Relaxed point defects in Mg2GeO4 (Pnma)

Each is one defect in a periodic cell, named by the atoms that it adds and removes. Nearby atoms may have rearranged, and its site needn't be the most stable one. Unless it was free, the lattice is the bulk crystal's, which may come from another functional.

Si in place of one Mg atom (Ge16Mg31O64Si, charge +1, atomic moments summing to 0.7 μB), loosely relaxed in r2SCAN:
112
Lattice="0 -6.0233 -9.8262 0 6.0233 -9.8262 10.2929 -6.0233 0" pbc="T T T"
Ge 1.247 -1.371 -17.483
Mg 5.137 -3.001 -17.193
Ge 9.353 -4.57 -16.906
O 6.096 -1.499 -16.175
O 8.589 -5.926 -16.064
O 8.619 -3.159 -16.11
O 0.655 1.477 -16.09
O 5.767 -4.511 -15.88
O 3.43 -3.124 -15.906
O 3.424 0.125 -15.925
O 0.838 -1.556 -15.712
Ge 4.158 -4.516 -15.062
Mg 2.795 -1.499 -14.806
Mg 0.003 2.993 -14.757
Mg 10.269 -6.062 -14.736
Mg 7.451 -4.525 -14.727
Ge 6.12 -1.499 -14.425
O 9.349 -4.524 -13.735
O 6.858 -6.142 -13.593
O 6.848 -2.899 -13.592
O 4.506 -1.503 -13.622
O 9.639 -7.548 -13.377
O 1.639 -2.963 -13.375
O 1.691 -0.134 -13.435
O 4.21 -4.52 -13.311
Ge 0.964 -1.519 -12.588
Mg 5.176 -6.022 -12.303
Mg 2.361 -4.542 -12.309
Mg 5.138 -3.013 -12.291
Mg 7.965 -1.584 -12.259
Mg 5.122 -0.004 -12.292
Mg 2.309 1.495 -12.321
Mg 7.971 -7.533 -12.247
Ge 9.323 -4.529 -11.98
O 6.109 -7.54 -11.269
O 6.106 -1.497 -11.272
O 0.632 1.536 -11.154
O 8.598 -9.224 -11.093
O 8.605 -5.915 -11.121
O 8.607 -3.133 -11.128
O 3.481 -5.933 -11.02
O 0.605 -4.688 -11.003
O 5.784 -4.511 -10.961
O 3.432 -3.149 -10.988
O 3.442 0.11 -10.989
O 5.777 1.5 -10.962
O 3.444 2.895 -11.012
O 8.838 -0.005 -10.95
O 0.931 -1.523 -10.835
O 0.841 4.679 -10.83
Ge 4.175 -4.535 -10.148
Ge 4.159 1.505 -10.146
Mg 2.869 -7.55 -9.916
Mg 2.833 -1.51 -9.862
Si 0.044 -6.009 -9.816
Mg 7.466 -4.509 -9.794
Mg 0.015 -2.989 -9.792
Mg 0.007 0.022 -9.825
Mg 0 3.041 -9.811
Mg 7.405 1.538 -9.749
Ge 6.129 -7.512 -9.518
Ge 6.127 -1.496 -9.52
O 9.435 -10.67 -8.875
O 1.512 -5.842 -8.915
O 9.347 -4.483 -8.807
O 6.859 -8.904 -8.665
O 4.516 -7.519 -8.71
O 6.847 -6.124 -8.667
O 6.881 -2.87 -8.675
O 4.523 -1.507 -8.706
O 9.796 -1.238 -8.668
O 6.851 -0.098 -8.677
O 1.666 3.146 -8.625
O 9.66 -7.528 -8.497
O 1.695 -2.854 -8.527
O 1.687 -0.083 -8.53
O 4.203 -4.52 -8.398
O 4.201 1.519 -8.398
Ge 0.977 -1.467 -7.67
Mg 2.32 -4.456 -7.451
Mg 5.147 -6.019 -7.367
Mg 5.16 -3.01 -7.373
Mg 7.999 -1.492 -7.365
Mg 5.133 0.002 -7.37
Mg 2.294 1.551 -7.421
Mg 7.977 -7.521 -7.335
Ge 9.315 -4.513 -7.057
O 6.1 -1.502 -6.365
O 8.582 -5.902 -6.205
O 8.59 -3.114 -6.233
O 0.621 1.487 -6.23
O 3.439 -3.115 -6.084
O 3.44 0.112 -6.078
O 5.764 -4.519 -6.043
O 0.942 -1.512 -5.921
Ge 4.148 -4.515 -5.237
Mg 2.845 -1.498 -4.954
Mg 10.284 -6.029 -4.933
Mg 7.435 -4.528 -4.882
Mg 10.264 -3.029 -4.903
Ge 6.136 -1.511 -4.616
O 9.333 -4.56 -3.848
O 6.851 -2.904 -3.757
O 4.528 -1.507 -3.795
O 6.858 -6.144 -3.723
O 9.633 -7.528 -3.599
O 1.681 -2.874 -3.574
O 1.669 -0.085 -3.604
O 4.187 -4.517 -3.485
Ge 0.937 -1.473 -2.782
Mg 5.144 -3.013 -2.474
Ge 9.326 -4.566 -2.113

Si in place of one Mg atom (Ge16Mg31O64Si, charge +2), loosely relaxed in r2SCAN:
112
Lattice="0 -6.0233 -9.8262 0 6.0233 -9.8262 10.2929 -6.0233 0" pbc="T T T"
Ge 1.01 -1.431 -17.468
Mg 5.153 -3.013 -17.208
Ge 9.381 -4.52 -16.909
O 6.083 -1.492 -16.193
O 0.793 1.503 -16.133
O 8.695 -5.9 -16.033
O 8.698 -3.138 -16.034
O 3.22 0.257 -16.035
O 5.8 -4.521 -15.883
O 3.466 -3.131 -15.902
O 0.953 -1.5 -15.731
Ge 4.199 -4.52 -15.05
Mg 7.477 -4.52 -14.699
Mg 2.798 -1.576 -14.746
Mg 0.006 -0.031 -14.683
Mg 0.006 3.037 -14.682
Ge 6.13 -1.509 -14.442
O 9.384 -4.521 -13.718
O 4.506 -1.473 -13.656
O 6.841 -6.139 -13.589
O 6.84 -2.901 -13.589
O 9.671 -7.546 -13.388
O 1.699 -2.907 -13.447
O 1.706 -0.135 -13.423
O 4.205 -4.52 -13.296
Ge 0.984 -1.53 -12.569
Mg 7.978 -7.527 -12.25
Mg 5.128 -6.026 -12.279
Mg 2.286 -4.52 -12.34
Mg 5.128 -3.014 -12.279
Mg 7.978 -1.514 -12.25
Mg 5.165 0.001 -12.305
Mg 2.306 1.503 -12.307
Ge 9.339 -4.52 -11.96
O 6.082 -7.522 -11.28
O 6.082 -1.518 -11.28
O 0.601 -4.521 -11.174
O 8.574 -9.153 -11.132
O 8.605 -5.912 -11.12
O 8.606 -3.128 -11.12
O 8.573 0.114 -11.132
O 0.648 1.503 -11.128
O 3.395 -5.919 -10.977
O 3.397 -3.12 -10.976
O 3.467 0.129 -11.022
O 5.792 1.503 -10.984
O 3.468 2.878 -11.022
O 5.705 -4.521 -10.875
O 0.975 -1.543 -10.811
O 0.974 4.55 -10.811
Ge 4.198 1.503 -10.156
Ge 4.073 -4.521 -10.123
Mg 10.244 -9.056 -9.871
Mg 2.893 -7.603 -9.925
Mg 2.893 -1.436 -9.925
Mg 7.47 -4.52 -9.803
Mg 0.021 -0.024 -9.817
Mg 7.45 1.503 -9.798
Mg 0.021 3.029 -9.815
Ge 6.138 -7.519 -9.531
Ge 6.139 -1.52 -9.531
O 9.346 -10.543 -8.821
O 9.393 -4.521 -8.815
O 6.856 -8.907 -8.672
O 4.523 -7.504 -8.715
O 6.844 -6.121 -8.671
O 6.84 -2.919 -8.67
O 4.524 -1.534 -8.714
O 6.857 -0.133 -8.672
O 9.731 -7.598 -8.498
O 9.729 -1.442 -8.498
O 1.777 -0.248 -8.521
O 1.776 3.255 -8.521
O 4.202 1.503 -8.406
O 1.697 -5.883 -8.311
O 3.956 -4.521 -8.324
O 1.696 -3.159 -8.311
Ge 1.012 -1.586 -7.642
Mg 5.161 -6.031 -7.413
Mg 5.158 -3.008 -7.411
Mg 5.153 -0.002 -7.383
Mg 2.333 1.503 -7.399
Mg 8.003 -7.543 -7.341
Si 2.292 -4.52 -7.318
Mg 8.001 -1.496 -7.34
Ge 9.322 -4.519 -7.067
O 6.08 -1.525 -6.367
O 0.64 1.503 -6.26
O 8.592 -5.913 -6.23
O 3.221 -3.274 -6.21
O 8.592 -3.126 -6.229
O 5.68 -4.521 -6.072
O 3.464 0.116 -6.076
O 0.953 -1.517 -5.904
Ge 4.105 -4.52 -5.232
Mg 10.284 -6.02 -4.913
Mg 7.45 -4.52 -4.897
Mg 10.283 -3.021 -4.913
Mg 2.797 -1.439 -4.92
Ge 6.129 -1.507 -4.615
O 9.332 -4.521 -3.917
O 6.84 -6.132 -3.775
O 6.839 -2.908 -3.776
O 4.505 -1.543 -3.83
O 9.672 -7.517 -3.561
O 1.705 -2.883 -3.596
O 1.701 -0.112 -3.621
O 4.172 -4.52 -3.507
Ge 0.984 -1.488 -2.742
Mg 5.164 -3.018 -2.479
Ge 9.283 -4.52 -2.171
Mg 10.242 -6.007 -0.044

Si in place of one Mg atom (Ge16Mg31O64Si, charge +2), loosely relaxed in HSE06:
112
Lattice="0 -6.0233 -9.8262 0 6.0233 -9.8262 10.2929 -6.0233 0" pbc="T T T"
Ge 1.014 -1.423 -17.472
Mg 5.154 -3.015 -17.209
Ge 9.387 -4.519 -16.902
O 6.078 -1.491 -16.184
O 0.798 1.502 -16.139
O 8.703 -5.898 -16.039
O 8.703 -3.141 -16.039
O 3.218 0.263 -16.032
O 5.796 -4.521 -15.878
O 3.469 -3.134 -15.896
O 0.953 -1.5 -15.74
Ge 4.2 -4.52 -15.055
Mg 7.479 -4.52 -14.7
Mg 2.794 -1.58 -14.744
Mg 0.007 -0.03 -14.683
Mg 0.008 3.036 -14.684
Ge 6.125 -1.511 -14.438
O 9.386 -4.52 -13.706
O 4.506 -1.476 -13.66
O 6.837 -6.143 -13.596
O 6.836 -2.898 -13.595
O 9.675 -7.546 -13.385
O 1.694 -2.904 -13.441
O 1.701 -0.14 -13.415
O 4.204 -4.52 -13.306
Ge 0.981 -1.53 -12.572
Mg 7.977 -7.526 -12.251
Mg 5.129 -6.024 -12.277
Mg 2.286 -4.521 -12.339
Mg 5.128 -3.015 -12.277
Mg 7.977 -1.514 -12.251
Mg 5.164 0.001 -12.308
Mg 2.306 1.503 -12.308
Ge 9.343 -4.52 -11.952
O 6.082 -7.523 -11.272
O 6.082 -1.517 -11.271
O 0.595 -4.52 -11.177
O 8.577 -9.158 -11.139
O 8.61 -5.909 -11.124
O 8.609 -3.131 -11.124
O 8.576 0.117 -11.139
O 0.646 1.503 -11.127
O 3.398 -5.915 -10.97
O 3.397 -3.123 -10.97
O 3.472 0.133 -11.017
O 5.79 1.503 -10.983
O 3.472 2.875 -11.017
O 5.702 -4.521 -10.87
O 0.973 -1.544 -10.819
O 0.974 4.551 -10.82
Ge 4.202 1.504 -10.162
Ge 4.074 -4.519 -10.127
Mg 10.241 -9.058 -9.869
Mg 2.894 -7.604 -9.928
Mg 2.893 -1.434 -9.928
Mg 7.471 -4.52 -9.803
Mg 0.022 -0.025 -9.813
Mg 7.45 1.503 -9.798
Mg 0.023 3.031 -9.813
Ge 6.138 -7.52 -9.528
Ge 6.137 -1.522 -9.527
O 9.347 -10.544 -8.809
O 9.396 -4.52 -8.804
O 6.853 -8.903 -8.678
O 4.528 -7.505 -8.719
O 6.838 -6.125 -8.676
O 6.838 -2.916 -8.676
O 4.527 -1.533 -8.719
O 6.854 -0.138 -8.678
O 9.734 -7.601 -8.493
O 9.736 -1.439 -8.492
O 1.777 -0.257 -8.514
O 1.778 3.264 -8.514
O 4.201 1.503 -8.417
O 1.697 -5.876 -8.3
O 3.954 -4.52 -8.335
O 1.696 -3.164 -8.299
Ge 1.012 -1.594 -7.646
Mg 5.16 -6.03 -7.414
Mg 5.158 -3.008 -7.414
Mg 5.154 -0.002 -7.383
Mg 2.337 1.503 -7.396
Mg 8 -7.544 -7.34
Si 2.296 -4.52 -7.314
Mg 8.001 -1.496 -7.34
Ge 9.324 -4.521 -7.061
O 6.079 -1.526 -6.358
O 0.638 1.503 -6.265
O 8.592 -5.91 -6.236
O 3.219 -3.278 -6.207
O 8.594 -3.13 -6.236
O 5.674 -4.52 -6.072
O 3.468 0.118 -6.07
O 0.953 -1.517 -5.914
Ge 4.103 -4.52 -5.242
Mg 10.281 -6.02 -4.915
Mg 7.449 -4.52 -4.896
Mg 10.282 -3.021 -4.914
Mg 2.794 -1.436 -4.917
Ge 6.125 -1.507 -4.612
O 9.332 -4.52 -3.91
O 6.835 -6.138 -3.783
O 6.835 -2.903 -3.783
O 4.507 -1.54 -3.834
O 9.675 -7.518 -3.558
O 1.701 -2.878 -3.589
O 1.694 -0.114 -3.615
O 4.169 -4.52 -3.522
Ge 0.981 -1.487 -2.746
Mg 5.164 -3.018 -2.482
Ge 9.283 -4.52 -2.169
Mg 10.241 -6.007 -0.044

Si in place of one Mg atom (Ge16Mg31O64Si, charge +1, atomic moments summing to 0.7 μB), relaxed in HSE06:
112
Lattice="0 -6.0233 -9.8262 0 6.0233 -9.8262 10.2929 -6.0233 0" pbc="T T T"
Ge 1.012 -1.401 -17.483
Mg 5.149 -3.006 -17.203
Ge 9.386 -4.521 -16.907
O 6.075 -1.488 -16.181
O 3.18 0.213 -16.225
O 0.788 1.5 -16.162
O 8.696 -5.896 -16.038
O 8.699 -3.144 -16.039
O 5.794 -4.521 -15.877
O 3.464 -3.136 -15.895
O 0.936 -1.498 -15.75
Ge 4.196 -4.522 -15.057
Mg 2.801 -1.542 -14.785
Mg 7.479 -4.52 -14.699
Mg 0.019 -0.023 -14.692
Ge 6.125 -1.501 -14.435
O 9.396 -4.52 -13.71
O 4.511 -1.478 -13.656
O 6.84 -6.141 -13.599
O 6.837 -2.898 -13.599
O 1.691 -2.907 -13.459
O 9.685 -7.537 -13.389
O 1.718 -0.142 -13.423
O 4.204 -4.519 -13.311
Ge 0.995 -1.533 -12.579
Mg 2.284 -4.52 -12.359
Mg 7.989 -7.521 -12.253
Mg 5.135 -6.028 -12.294
Mg 5.133 -3.008 -12.294
Mg 7.987 -1.517 -12.253
Mg 5.203 0.008 -12.268
Mg 2.378 1.504 -12.318
Ge 9.368 -4.52 -11.954
O 6.1 -7.506 -11.258
O 6.097 -1.529 -11.257
O 0.596 -4.519 -11.191
O 8.584 -9.154 -11.137
O 8.628 -5.905 -11.126
O 8.627 -3.134 -11.126
O 8.583 0.115 -11.137
O 0.672 1.504 -11.134
O 3.409 -5.917 -11.002
O 3.408 -3.119 -11.003
O 3.483 0.122 -10.969
O 3.483 2.889 -10.967
O 5.719 -4.518 -10.909
O 5.818 1.505 -10.897
O 0.979 -1.547 -10.826
O 0.978 4.553 -10.827
Ge 4.092 -4.517 -10.167
Ge 4.206 1.505 -10.134
Mg 10.255 -9.064 -9.867
Mg 2.895 -7.586 -9.92
Mg 2.896 -1.45 -9.92
Mg 7.47 -4.52 -9.806
Mg 0.035 -0.027 -9.813
Mg 7.46 1.502 -9.762
Mg 0.034 3.034 -9.813
Ge 6.135 -7.504 -9.511
Ge 6.133 -1.539 -9.509
O 9.325 -10.543 -8.815
O 9.403 -4.521 -8.807
O 6.859 -8.885 -8.659
O 4.527 -7.503 -8.713
O 6.831 -6.107 -8.665
O 6.829 -2.935 -8.664
O 4.524 -1.539 -8.709
O 6.858 -0.157 -8.658
O 9.728 -7.593 -8.497
O 9.727 -1.449 -8.498
O 1.774 -0.266 -8.51
O 1.775 3.275 -8.51
O 1.634 -5.861 -8.384
O 3.961 -4.517 -8.401
O 1.643 -3.176 -8.373
O 4.196 1.502 -8.387
Ge 1.012 -1.614 -7.655
Mg 5.102 -6.008 -7.375
Si 2.315 -4.525 -7.356
Mg 5.101 -3.037 -7.366
Mg 5.149 -0.012 -7.376
Mg 2.33 1.504 -7.393
Mg 7.995 -7.539 -7.338
Mg 7.994 -1.502 -7.339
Ge 9.314 -4.52 -7.063
O 3.186 -3.261 -6.361
O 6.075 -1.531 -6.353
O 0.627 1.503 -6.265
O 8.583 -5.909 -6.237
O 8.582 -3.133 -6.237
O 3.463 0.116 -6.068
O 5.58 -4.526 -6.013
O 0.94 -1.52 -5.922
Ge 3.948 -4.547 -5.134
Mg 2.803 -1.477 -4.953
Mg 10.271 -6.023 -4.918
Mg 7.381 -4.52 -4.903
Mg 0.022 -2.996 -4.866
Mg 10.271 -3.018 -4.918
Ge 6.127 -1.515 -4.608
O 9.318 -4.52 -3.914
O 6.871 -6.159 -3.763
O 6.873 -2.88 -3.763
O 4.513 -1.534 -3.829
O 9.684 -7.528 -3.563
O 1.719 -2.876 -3.597
O 1.691 -0.111 -3.632
O 4.308 -4.507 -3.339
Ge 0.994 -1.485 -2.753
Mg 5.206 -3.015 -2.438
Ge 9.278 -4.519 -2.173
Mg 10.254 -5.999 -0.042

Al in place of one Mg atom (AlGe16Mg31O64, charge -1), loosely relaxed in r2SCAN:
112
Lattice="0 -6.0233 -9.8262 0 6.0233 -9.8262 10.2929 -6.0233 0" pbc="T T T"
Ge 1.282 -1.213 -17.416
Mg 5.133 -3.023 -17.191
Ge 9.328 -4.515 -16.903
O 2.873 -0.37 -16.64
O 6.056 -1.522 -16.176
O 0.69 1.501 -16.144
O 8.593 -5.862 -16.004
O 8.649 -3.115 -16.027
O 5.778 -4.536 -15.863
O 3.435 -3.191 -15.882
O 0.806 -1.519 -15.717
Ge 4.169 -4.579 -15.04
Mg 2.8 -1.484 -14.861
Mg 10.279 -6.037 -14.708
Mg 7.468 -4.503 -14.695
Ge 6.075 -1.499 -14.421
O 9.382 -4.496 -13.696
O 6.858 -6.129 -13.578
O 6.837 -2.887 -13.582
O 4.485 -1.545 -13.579
O 9.67 -7.524 -13.362
O 1.702 -2.886 -13.445
O 1.694 -0.089 -13.414
O 4.207 -4.53 -13.29
Ge 1 -1.502 -12.578
Mg 5.155 -6.024 -12.291
Mg 2.295 -4.506 -12.336
Mg 5.14 -3.013 -12.273
Mg 7.973 -1.49 -12.253
Mg 5.148 0.032 -12.265
Mg 2.371 1.545 -12.323
Mg 8.002 -7.489 -12.235
Ge 9.379 -4.46 -11.936
O 6.135 -7.501 -11.268
O 0.602 -4.48 -11.187
O 6.085 -1.507 -11.244
O 8.583 -9.121 -11.115
O 8.637 -5.862 -11.108
O 8.623 -3.083 -11.101
O 8.574 0.141 -11.134
O 0.683 1.556 -11.108
O 3.458 -5.924 -11.018
O 3.426 -3.133 -10.98
O 3.472 0.114 -10.95
O 3.466 2.903 -10.964
O 5.762 -4.514 -10.924
O 5.804 1.523 -10.9
O 0.979 -1.507 -10.817
O 0.963 4.555 -10.847
Ge 4.136 -4.533 -10.143
Ge 4.188 1.517 -10.118
Mg 2.869 -7.545 -9.922
Mg 2.872 -1.493 -9.857
Mg 7.485 -4.514 -9.783
Mg 0.004 -3.019 -9.829
Mg 0.042 0.023 -9.817
Mg 10.243 0.022 -9.833
Mg 7.457 1.504 -9.765
Mg 0.076 3.111 -9.699
Ge 6.169 -7.527 -9.517
Ge 6.137 -1.538 -9.489
O 9.288 -10.495 -8.819
O 4.55 -7.548 -8.759
O 9.401 -4.486 -8.798
O 6.863 -6.131 -8.66
O 1.546 -5.743 -8.683
O 6.871 -2.924 -8.656
O 4.529 -1.551 -8.669
O 6.862 -0.139 -8.651
O 6.869 -8.913 -8.639
O 9.701 -7.527 -8.496
O 1.736 -0.128 -8.511
O 1.825 3.325 -8.504
O 4.084 -4.523 -8.385
O 1.715 -2.965 -8.435
O 9.829 -1.397 -8.41
O 4.205 1.489 -8.367
Ge 0.999 -1.507 -7.657
Mg 5.023 -6.074 -7.371
Al 2.306 -4.54 -7.428
Mg 5.159 -0.031 -7.358
Mg 2.309 1.595 -7.41
Mg 7.984 -7.525 -7.322
Mg 5.13 -3.087 -7.291
Mg 8.087 -1.497 -7.334
Ge 9.32 -4.511 -7.048
O 6.105 -1.533 -6.349
O 8.618 -5.926 -6.218
O 3.3 -3.402 -6.158
O 8.561 -3.147 -6.203
O 0.637 1.502 -6.242
O 5.742 -4.558 -6.078
O 3.479 0.035 -6.057
O 0.965 -1.514 -5.913
Ge 4.1 -4.86 -5.11
Mg 2.874 -1.666 -4.988
Mg 7.398 -4.521 -4.911
Mg 0.016 -3.003 -4.903
Mg 10.261 -2.999 -4.914
Mg 0.014 0.011 -4.911
Ge 6.15 -1.514 -4.601
O 9.321 -4.516 -3.912
O 4.537 -1.506 -3.797
O 6.831 -6.147 -3.747
O 6.896 -2.878 -3.741
O 9.666 -7.521 -3.586
O 1.703 -2.875 -3.612
O 1.685 -0.084 -3.619
O 4.273 -4.405 -3.35
Ge 0.982 -1.475 -2.768
Mg 5.208 -2.99 -2.435
Ge 9.287 -4.485 -2.163

Al in place of one Mg atom (AlGe40Mg79O160, charge +1), relaxed in r2SCAN:
280
Lattice="-10.2929 -6.0233 9.8262 10.2929 -6.0233 9.8262 0 6.0233 14.7394" pbc="T T T"
Al -0.001 0.001 -0.001
Mg -2.342 -1.499 2.476
O 0.932 -1.484 3.859
Mg 2.841 -1.504 4.877
Mg -0.001 0.004 4.927
O -3.447 -2.897 6.065
O 1.698 -2.896 6.192
O -0.626 -1.506 6.229
O 1.7 -0.116 6.2
Ge 0.98 -1.509 7.053
Mg -5.14 -3.01 7.368
Mg 5.145 -3.013 7.366
Mg -2.311 -1.506 7.4
Ge -0.979 -4.516 7.675
Ge -0.979 1.509 7.677
O -4.201 -1.506 8.387
O 0.628 -4.517 8.493
O -1.698 -3.124 8.523
O -1.699 0.115 8.522
O 0.628 1.506 8.496
O -4.515 -4.518 8.695
O 5.784 -4.525 8.693
O 3.453 -3.127 8.663
O 3.451 0.108 8.665
O 0.948 -1.508 8.801
Ge -6.115 -4.516 9.517
Ge 4.169 -4.52 9.512
Mg 0 -6.023 9.826
Mg -0.001 -3.013 9.823
Mg 2.835 -1.509 9.79
Mg -0.001 -0.005 9.819
Mg -0.001 3.009 9.824
Mg -2.827 -4.516 9.861
Mg 7.428 -4.51 9.885
Ge -4.167 -1.506 10.137
O -0.944 -4.517 10.843
O -0.944 1.506 10.84
O -8.731 -6.064 11.029
O -3.45 -6.134 10.987
O 6.844 -6.134 10.983
O -3.45 -2.901 10.984
O 6.861 -2.897 10.988
O -5.775 -1.509 10.956
O 4.524 -1.51 10.956
O -3.446 -0.115 10.986
O 1.7 -6.139 11.127
O 1.7 -2.898 11.12
O -0.629 -1.505 11.15
O 1.697 -0.113 11.12
O -6.102 -4.524 11.266
O 4.205 -4.516 11.261
Ge 0.977 -1.508 11.968
Mg -7.971 -4.479 12.25
Mg 2.31 -4.517 12.248
Mg 2.314 1.494 12.245
Mg -2.309 -7.529 12.324
Mg -5.137 -6.021 12.287
Mg 5.133 -6.023 12.286
Mg -5.141 -3.01 12.285
Mg 5.145 -3.012 12.287
Mg -2.312 -1.512 12.318
Mg -5.147 0 12.283
Mg 5.146 0 12.283
Ge -0.978 -4.517 12.593
Ge 9.338 -4.541 12.592
Ge -0.977 1.494 12.587
O -4.2 -7.531 13.303
O 6.088 -7.527 13.297
O -4.2 -1.505 13.302
O 6.096 -1.505 13.301
O -1.7 -5.909 13.443
O 8.608 -5.93 13.423
O -9.65 -4.526 13.41
O 0.628 -4.517 13.414
O -1.699 -3.127 13.443
O 8.603 -3.145 13.405
O -1.695 0.111 13.444
O 0.631 1.52 13.411
O -1.693 2.893 13.436
O -6.864 -5.907 13.558
O 3.445 -5.909 13.582
O -4.524 -4.522 13.611
O 5.775 -4.52 13.606
O -6.848 -3.124 13.578
O 3.45 -3.124 13.579
O 3.447 0.113 13.579
O 0.946 -7.535 13.73
O 0.945 -1.503 13.718
O 0.881 4.615 13.749
Ge -6.132 -4.521 14.424
Ge 4.168 -4.517 14.428
Ge 4.165 1.504 14.427
Mg 0.002 -9.036 14.747
Mg 2.836 -7.53 14.705
Mg -0.003 -6.023 14.737
Mg -0.001 -3.01 14.74
Mg -7.455 -1.502 14.709
Mg 2.833 -1.508 14.704
Mg 0 -0.002 14.739
Mg -0.014 3.005 14.714
Mg -2.834 -4.517 14.776
Mg 7.451 -4.516 14.775
Mg -2.84 1.5 14.773
Ge 6.121 -7.528 15.048
Ge -4.16 -7.531 15.053
Ge -4.167 -1.506 15.052
Ge 6.123 -1.501 15.052
O 9.343 -4.513 15.75
O -0.944 -4.52 15.759
O -0.94 1.526 15.752
O -3.438 -8.924 15.906
O -5.77 -7.53 15.866
O 4.517 -7.531 15.871
O -3.441 -6.14 15.901
O 6.846 -6.137 15.892
O -3.448 -2.899 15.9
O 6.848 -2.894 15.894
O -5.774 -1.506 15.87
O 4.517 -1.501 15.871
O -3.444 -0.114 15.9
O -3.443 3.132 15.895
O -0.632 4.637 15.95
O 1.699 -6.145 16.039
O -8.596 -2.9 16.038
O 1.699 -2.894 16.036
O 1.694 -0.105 16.035
O 1.676 3.17 16.018
O 1.682 -8.945 16.072
O -0.631 -7.537 16.072
O -0.63 -1.499 16.067
O -6.095 -4.523 16.173
O 4.202 -4.516 16.178
O 4.189 1.516 16.177
Ge 0.975 -7.527 16.89
Ge 0.979 -1.502 16.884
Ge 0.953 4.551 16.86
Mg -2.31 -7.534 17.233
Mg -5.141 -6.026 17.193
Mg 5.146 -6.022 17.196
Mg -7.979 -4.522 17.16
Mg 2.313 -4.514 17.159
Mg -5.147 -3.014 17.194
Mg 5.147 -3.01 17.198
Mg -2.313 -1.51 17.233
Mg 7.979 -1.502 17.232
Mg -5.147 -0.002 17.196
Mg 5.141 0.002 17.199
Mg 2.309 1.511 17.159
Ge -0.954 -10.574 17.532
Ge -0.979 -4.521 17.508
Ge -0.975 1.504 17.502
O -4.19 -7.539 18.215
O -4.202 -1.507 18.215
O 6.095 -1.5 18.219
O 0.629 -4.524 18.326
O 0.631 1.513 18.32
O -1.682 2.921 18.32
O 0.633 -10.659 18.441
O -1.677 -9.194 18.374
O -1.695 -5.918 18.357
O -1.699 -3.13 18.357
O 8.595 -3.123 18.354
O -1.7 0.121 18.354
O 3.443 -9.155 18.498
O 3.444 -5.91 18.492
O -4.517 -4.522 18.521
O 5.773 -4.517 18.522
O -6.848 -3.129 18.498
O 3.447 -3.124 18.493
O -6.846 0.113 18.5
O 3.441 0.116 18.491
O -4.517 1.507 18.521
O 5.769 1.507 18.526
O 3.438 2.901 18.486
O 0.94 -7.55 18.64
O -9.344 -1.51 18.643
O 0.943 -1.504 18.634
Ge -6.123 -4.522 19.34
Ge 4.166 -4.517 19.34
Ge -6.121 1.505 19.344
Ge 4.159 1.508 19.339
Mg 2.839 -7.523 19.619
Mg -7.451 -1.507 19.618
Mg 2.834 -1.506 19.616
Mg -0.002 3.013 19.645
Mg 0.014 -9.029 19.679
Mg -0.001 -6.022 19.653
Mg -2.833 -4.515 19.689
Mg 7.455 -4.521 19.683
Mg 0.001 -3.013 19.653
Mg 0.002 -0.001 19.656
Mg -2.836 1.506 19.687
Ge -4.165 -7.527 19.965
Ge -4.168 -1.506 19.964
Ge 6.131 -1.502 19.968
O -0.881 -10.637 20.643
O -0.945 -4.521 20.674
O -0.947 1.512 20.662
O -3.447 -6.136 20.813
O -3.45 -2.899 20.813
O 6.847 -2.9 20.814
O -5.776 -1.503 20.786
O 4.523 -1.501 20.781
O -3.446 -0.114 20.81
O 6.864 -0.116 20.833
O 1.695 -6.134 20.948
O 1.699 -2.897 20.949
O 1.7 -0.115 20.949
O 1.692 -8.916 20.956
O -0.631 -7.543 20.981
O -8.604 -2.878 20.987
O -0.628 -1.506 20.979
O 9.649 -1.497 20.982
O -8.607 -0.093 20.969
O -6.096 -4.518 21.091
O 4.199 -4.518 21.09
O -6.087 1.504 21.095
O 4.199 1.507 21.089
Ge 0.976 -7.518 21.805
Ge -9.338 -1.482 21.801
Ge 0.977 -1.506 21.799
Mg -2.315 -7.517 22.147
Mg 2.312 -4.511 22.075
Mg -5.145 -3.012 22.105
Mg 5.141 -3.013 22.107
Mg -2.31 -1.506 22.144
Mg 7.97 -1.544 22.142
Mg -5.133 0 22.105
Mg 5.136 -0.002 22.105
Mg 2.309 1.505 22.068
Ge -0.978 -4.515 22.424
O -4.206 -1.507 23.131
O 6.101 -1.5 23.126
O 0.629 -4.518 23.243
O -1.697 -5.91 23.272
O -1.701 -3.125 23.273
O -1.7 0.116 23.265
O 3.445 -5.908 23.406
O -4.524 -4.514 23.436
O 5.774 -4.515 23.436
O -6.861 -3.126 23.404
O 3.45 -3.122 23.409
O 8.729 0.041 23.363
O -6.845 0.112 23.409
O 3.449 0.111 23.405
O 0.944 -1.506 23.549
O 0.943 -7.53 23.553
Ge 4.167 -4.518 24.255
Mg -7.428 -1.513 24.506
Mg 2.827 -1.507 24.532
Mg 0.001 -9.032 24.568
Mg 0.001 -6.018 24.573
Mg -2.836 -4.515 24.602
Mg 0 -3.01 24.57
Ge -4.169 -1.503 24.88
Ge 6.114 -1.506 24.875
O -0.949 -4.515 25.591
O -3.452 -6.131 25.727
O -3.454 -2.896 25.73
O -5.785 -1.498 25.699
O 4.515 -1.505 25.697
O -0.628 -7.53 25.896
O 1.699 -6.139 25.87
O 1.698 -2.9 25.869
O -0.628 -1.507 25.899
O 4.2 -4.517 26.006
Ge 0.979 -7.533 26.715
Ge 0.979 -1.507 26.717
Mg 2.311 -4.518 26.992
Mg -5.146 -3.011 27.026
Mg 5.14 -3.013 27.024
Ge -0.98 -4.514 27.34
O -1.7 -5.907 28.192
O 0.625 -4.517 28.164
O -1.699 -3.127 28.201
O 3.447 -3.127 28.327
Mg 0.001 -6.027 29.465
Mg -2.841 -4.519 29.515
O -0.932 -4.539 30.534
Mg 2.343 -4.525 31.916
